Relaxed structures: P4mm BaTiO3(110) on Fm-3m CaO(100)

3 cells of BaTiO3(110) on 6 of CaO(100), with [1-11] along [011]; the film is strained by +3.4% and −2.2% in the plane and +0.5% along its normal. The learned potential PET-MAD placed the film on the substrate, for up to three pairs of terminations. DFT then relaxed up to 6 Å on each side of the interface, with the rest of the substrate held and the rest of the film rigid, and the same atoms of each slab alone.

The interface (21 Ba, 48 Ca, 111 O and 21 Ti atoms), relaxed in r2SCAN+rVV10:
201
Lattice="6.7783 0 0 0 10.1675 0 0 0 51.2" pbc="T T F"
Ca 1.696 1.692 6.534
Ca 5.085 1.692 6.534
Ca 1.696 5.081 6.534
Ca 5.085 5.081 6.534
Ca 1.696 8.47 6.534
Ca 5.085 8.47 6.534
O -0.001 3.386 6.565
O 3.389 3.386 6.565
O -0.001 6.775 6.565
O 3.389 6.775 6.565
O -0.001 10.165 6.565
O 3.389 10.165 6.565
O 1.694 1.694 8.91
O 5.083 1.694 8.91
Ca 0.001 3.388 8.9
Ca 3.39 3.388 8.9
O 1.694 5.084 8.91
O 5.083 5.084 8.91
Ca 0.001 6.777 8.9
Ca 3.39 6.777 8.9
O 1.694 8.473 8.91
O 5.083 8.473 8.91
Ca 0.001 10.166 8.9
Ca 3.39 10.166 8.9
O 0 0 11.292
O 3.389 0 11.292
Ca 1.695 1.695 11.292
Ca 5.084 1.695 11.292
O 0 3.389 11.292
O 3.389 3.389 11.292
Ca 1.695 5.084 11.292
Ca 5.084 5.084 11.292
O 0 6.778 11.292
O 3.389 6.778 11.292
Ca 1.695 8.473 11.292
Ca 5.084 8.473 11.292
Ca 0 0 13.688
Ca 3.389 0 13.688
O 1.695 1.695 13.688
O 5.084 1.695 13.688
Ca 0 3.389 13.688
Ca 3.389 3.389 13.688
O 1.695 5.084 13.688
O 5.084 5.084 13.688
Ca 0 6.778 13.688
Ca 3.389 6.778 13.688
O 1.695 8.473 13.688
O 5.084 8.473 13.688
O 0 0 16.085
O 3.389 0 16.085
Ca 1.695 1.695 16.085
Ca 5.084 1.695 16.085
O 0 3.389 16.085
O 3.389 3.389 16.085
Ca 1.695 5.084 16.085
Ca 5.084 5.084 16.085
O 0 6.778 16.085
O 3.389 6.778 16.085
Ca 1.695 8.473 16.085
Ca 5.084 8.473 16.085
Ca 0 0 18.481
Ca 3.389 0 18.481
O 1.695 1.695 18.481
O 5.084 1.695 18.481
Ca 0 3.389 18.481
Ca 3.389 3.389 18.481
O 1.695 5.084 18.481
O 5.084 5.084 18.481
Ca 0 6.778 18.481
Ca 3.389 6.778 18.481
O 1.695 8.473 18.481
O 5.084 8.473 18.481
O 3.361 3.376 20.845
Ca 5.084 5.087 20.824
O 3.396 0.012 20.909
Ca 1.696 1.69 20.88
Ca 5.076 1.677 20.878
O 0.014 3.398 20.872
Ca 1.688 5.089 20.87
O 0.003 6.782 20.896
O 3.392 6.783 20.855
Ca 1.702 8.48 20.876
Ca 5.093 8.493 20.894
O 0.003 10.159 20.866
O 5.019 5.04 23.055
Ca 3.429 6.784 23.137
O 5.147 1.66 23.229
Ca 3.396 3.374 23.218
Ca 6.702 3.431 23.177
O 1.785 8.416 23.172
Ca 0.046 10.16 23.239
O 1.629 1.745 23.291
Ca 0.003 6.765 23.341
Ca 3.373 0.035 23.383
O 1.701 5.09 23.406
O 5.072 8.518 23.371
O 3.503 2.949 25.448
O 5.693 6.287 25.419
O 0.685 9.815 25.471
O 3.252 0.012 26.178
Ba 1.277 2.055 26.216
Ba 5.373 8.784 26.306
Ba 3.406 5.47 26.413
O 1.252 7.096 26.496
Ti 1.871 9.005 26.499
O 5.864 3.752 26.584
Ti 4.63 2.407 26.684
Ti 6.727 5.686 26.692
O 5.694 1.081 27.754
O 1.307 4.552 27.852
O 3.449 7.857 27.956
O 3.558 2.886 28.062
O 5.75 6.276 28.073
O 1.187 9.637 28.069
Ba 3.404 0.425 29.333
Ti 6.776 0.552 29.279
O 1.119 2.002 29.268
Ti 2.301 3.955 29.336
Ba 5.728 3.853 29.439
O 3.434 5.382 29.358
Ba 1.17 7.262 29.406
Ti 4.51 7.355 29.354
O 5.636 8.809 29.351
O 5.679 1.22 30.671
O 1.19 4.588 30.717
O 3.421 2.882 30.801
O 5.696 6.273 30.814
O 3.422 7.982 30.765
O 1.166 9.691 30.8
O 3.412 0.319 32.18
Ba 1.153 2.159 32.178
Ti 4.517 2.258 32.177
O 5.671 3.708 32.18
Ba 3.412 5.548 32.178
Ti 6.776 5.647 32.177
O 1.152 7.097 32.18
Ba 5.671 8.937 32.178
Ti 2.257 9.037 32.177
O 5.702 1.193 33.613
O 3.442 2.888 33.578
O 1.183 4.582 33.613
O 5.702 6.277 33.578
O 3.442 7.971 33.613
O 1.183 9.666 33.578
Ba 3.412 0.464 35.005
Ti 6.776 0.564 35.004
O 1.152 2.013 35.007
Ba 5.671 3.853 35.005
Ti 2.257 3.953 35.004
O 3.412 5.402 35.007
Ba 1.153 7.242 35.005
Ti 4.517 7.342 35.004
O 5.671 8.791 35.007
O 5.702 1.193 36.405
O 3.442 2.887 36.44
O 1.183 4.582 36.405
O 5.702 6.277 36.44
O 3.442 7.971 36.405
O 1.183 9.666 36.44
O 3.412 0.319 37.834
Ba 1.153 2.159 37.832
Ti 4.517 2.258 37.831
O 5.671 3.708 37.834
Ba 3.412 5.548 37.832
Ti 6.776 5.647 37.831
O 1.152 7.097 37.834
Ba 5.671 8.937 37.832
Ti 2.257 9.037 37.831
O 3.442 2.888 39.232
O 5.702 6.277 39.232
O 1.183 9.666 39.232
O 5.702 1.193 39.267
O 1.183 4.582 39.267
O 3.442 7.971 39.267
Ba 3.436 0.457 40.621
Ba 5.696 3.846 40.621
Ba 1.177 7.235 40.621
Ti 0.009 0.566 40.684
O 1.136 2.016 40.681
Ti 2.268 3.955 40.684
O 3.395 5.405 40.681
Ti 4.528 7.344 40.684
O 5.654 8.794 40.681
O 3.462 2.878 41.959
O 5.721 6.268 41.959
O 1.203 9.657 41.959
O 5.772 1.111 42.16
O 1.253 4.5 42.16
O 3.513 7.889 42.16
O 3.497 0.271 43.449
Ti 4.436 2.304 43.37
O 5.756 3.66 43.449
Ti 6.696 5.693 43.37
O 1.237 7.05 43.449
Ti 2.177 9.082 43.37
Ba 1.171 2.076 43.617
Ba 3.43 5.465 43.617
Ba 5.689 8.854 43.617
O 3.393 2.892 44.637
O 5.652 6.281 44.637
O 1.133 9.67 44.637

The strained slab of P4mm BaTiO3(110) alone (21 Ba, 63 O and 21 Ti atoms), relaxed in r2SCAN+rVV10:
105
Lattice="6.7783 0 0 0 10.1675 0 0 0 33.6" pbc="T T F"
O 3.371 2.922 7.184
O 5.636 6.306 7.182
O 1.116 9.697 7.182
Ba 1.162 2.083 8.197
Ba 3.425 5.471 8.197
Ba 5.684 8.86 8.197
O 3.481 0.294 8.369
Ti 4.421 2.317 8.438
O 5.738 3.68 8.37
Ti 6.685 5.707 8.439
O 1.221 7.072 8.371
Ti 2.165 9.097 8.438
O 5.765 1.127 9.638
O 1.246 4.516 9.636
O 3.506 7.906 9.637
O 3.459 2.893 9.857
O 5.719 6.283 9.856
O 1.201 9.673 9.856
Ti 6.775 0.586 11.122
O 1.129 2.033 11.119
Ti 2.256 3.974 11.122
O 3.389 5.421 11.118
Ti 4.516 7.364 11.122
O 5.649 8.81 11.119
Ba 3.422 0.47 11.179
Ba 5.681 3.859 11.179
Ba 1.163 7.248 11.179
O 5.675 1.23 12.509
O 1.156 4.619 12.508
O 3.416 8.008 12.509
O 3.415 2.918 12.598
O 5.674 6.307 12.598
O 1.156 9.696 12.598
O 3.399 0.338 13.973
Ba 1.14 2.179 13.971
Ti 4.504 2.278 13.97
O 5.659 3.728 13.973
Ba 3.4 5.568 13.971
Ti 6.764 5.667 13.97
O 1.14 7.117 13.973
Ba 5.659 8.957 13.971
Ti 2.245 9.056 13.97
O 5.689 1.212 15.406
O 3.43 2.907 15.371
O 1.17 4.602 15.406
O 5.69 6.297 15.371
O 3.43 7.991 15.406
O 1.171 9.686 15.371
Ba 3.4 0.484 16.798
Ti 6.764 0.583 16.797
O 1.14 2.033 16.8
Ba 5.659 3.873 16.798
Ti 2.245 3.972 16.797
O 3.399 5.422 16.8
Ba 1.14 7.262 16.798
Ti 4.504 7.362 16.797
O 5.659 8.811 16.8
O 5.69 1.213 18.198
O 3.43 2.907 18.233
O 1.171 4.602 18.198
O 5.689 6.296 18.233
O 3.43 7.991 18.198
O 1.17 9.685 18.233
O 3.399 0.338 19.627
Ba 1.14 2.179 19.625
Ti 4.504 2.278 19.624
O 5.659 3.728 19.627
Ba 3.4 5.568 19.625
Ti 6.764 5.667 19.624
O 1.14 7.117 19.627
Ba 5.659 8.957 19.625
Ti 2.245 9.056 19.624
O 3.43 2.907 21.025
O 5.69 6.297 21.025
O 1.171 9.686 21.025
O 5.689 1.212 21.06
O 1.17 4.602 21.06
O 3.43 7.991 21.06
Ba 3.424 0.476 22.415
Ba 5.683 3.866 22.415
Ba 1.164 7.255 22.415
Ti 6.775 0.586 22.477
O 1.123 2.036 22.474
Ti 2.256 3.975 22.477
O 3.383 5.425 22.474
Ti 4.515 7.364 22.477
O 5.642 8.814 22.474
O 3.45 2.898 23.752
O 5.709 6.287 23.752
O 1.19 9.676 23.752
O 5.76 1.13 23.953
O 1.241 4.519 23.953
O 3.5 7.909 23.953
O 3.484 0.291 25.242
Ti 4.424 2.324 25.163
O 5.744 3.68 25.242
Ti 6.683 5.713 25.163
O 1.225 7.069 25.242
Ti 2.164 9.102 25.163
Ba 1.158 2.095 25.41
Ba 3.418 5.485 25.41
Ba 5.677 8.874 25.41
O 3.381 2.911 26.43
O 5.64 6.301 26.43
O 1.121 9.69 26.43
